Relaxed point defects in LuY9Co8Al6 (Pm)

Each is one defect in a periodic cell, named by the atoms that it adds and removes. Nearby atoms may have rearranged, and its site needn't be the most stable one. Unless it was free, the lattice is the bulk crystal's, which may come from another functional.

One Y vacancy (Al24Co32Lu4Y35, net moment 0.4 μB), relaxed in r2SCAN:
95
Lattice="7.5523 -9.2642 -0.0056 15.1045 0 -0.0113 15.0712 -18.5284 13.3942" pbc="T T T"
Y 18.642 -6.948 0.497
Y 11.086 -2.388 0.538
Y 3.534 -2.244 0.544
Lu 9.151 -8.969 0.775
Lu 9.151 -4.927 0.775
Lu 16.587 -9.303 0.888
Lu 16.587 -4.593 0.888
Co 21.681 -9.265 1.416
Co 6.577 -4.631 1.427
Co 14.112 -9.276 1.511
Co 14.112 -4.62 1.511
Co 16.221 -11.703 2.128
Co 23.773 -11.457 2.123
Co 16.216 -6.948 2.166
Co 8.504 -6.948 2.336
Al 13.748 -6.948 2.349
Al 13.74 -11.584 2.434
Al 21.292 -11.576 2.428
Al 6.129 -6.948 2.411
Y 19.307 -9.269 3.034
Y 11.728 -9.201 3.049
Y 11.728 -4.695 3.049
Y 4.202 -4.627 3.045
Y 15.345 -13.917 3.844
Y 7.792 -9.244 3.849
Y 22.881 -13.883 3.879
Y 15.329 -9.278 3.885
Al 9.993 -11.582 4.184
Al 17.545 -11.578 4.179
Al 17.54 -6.948 4.19
Al 9.952 -6.948 4.263
Co 12.477 -11.567 4.611
Co 20.029 -11.593 4.605
Co 12.506 -6.948 4.63
Co 20.02 -6.948 4.61
Co 25.388 -13.889 5.433
Co 17.836 -9.272 5.439
Co 17.834 -13.893 5.453
Co 10.282 -9.268 5.458
Al 12.748 -13.896 5.889
Al 20.314 -13.888 5.868
Al 12.762 -9.273 5.873
Al 20.3 -9.265 5.884
Y 14.849 -16.212 6.348
Y 22.448 -16.212 6.268
Y 14.865 -11.598 6.317
Y 22.417 -11.563 6.311
Y 18.651 -16.212 7.049
Y 26.179 -16.212 7.045
Y 18.615 -11.595 7.049
Y 11.062 -11.565 7.054
Al 16.528 -18.521 7.524
Al 24.073 -18.534 7.501
Al 16.528 -13.903 7.524
Al 24.073 -13.891 7.501
Co 21.614 -18.533 7.908
Co 29.157 -18.533 7.939
Co 21.614 -13.892 7.908
Co 14.052 -13.892 7.951
Co 23.794 -16.212 8.723
Co 23.777 -20.84 8.763
Co 31.329 -20.849 8.758
Co 16.272 -16.212 8.823
Al 21.317 -16.212 9.036
Al 28.821 -20.829 9.148
Al 21.269 -20.86 9.154
Al 13.736 -16.212 9.173
Y 19.132 -18.505 9.536
Y 26.64 -18.538 9.453
Y 11.536 -13.886 9.465
Y 19.132 -13.92 9.536
Y 30.495 -23.166 10.34
Y 22.943 -18.523 10.345
Y 23.023 -23.152 10.36
Y 15.471 -18.537 10.366
Al 17.484 -20.899 10.946
Al 25.036 -20.79 10.941
Al 25.053 -16.212 10.865
Co 20.016 -16.212 11.024
Co 27.498 -20.989 11.215
Co 19.945 -20.7 11.221
Al 17.534 -16.212 11.224
Co 27.48 -16.212 11.164
Co 25.309 -23.067 11.843
Co 17.757 -18.622 11.849
Co 32.79 -23.2 11.899
Co 25.238 -18.489 11.905
Y 20.206 -23.087 12.561
Y 27.758 -18.602 12.555
Y 22.279 -25.477 12.841
Y 30.188 -25.477 12.819
Y 27.623 -23.539 12.855
Y 29.979 -20.864 12.93
Y 22.427 -20.825 12.935
Y 20.071 -18.149 12.861
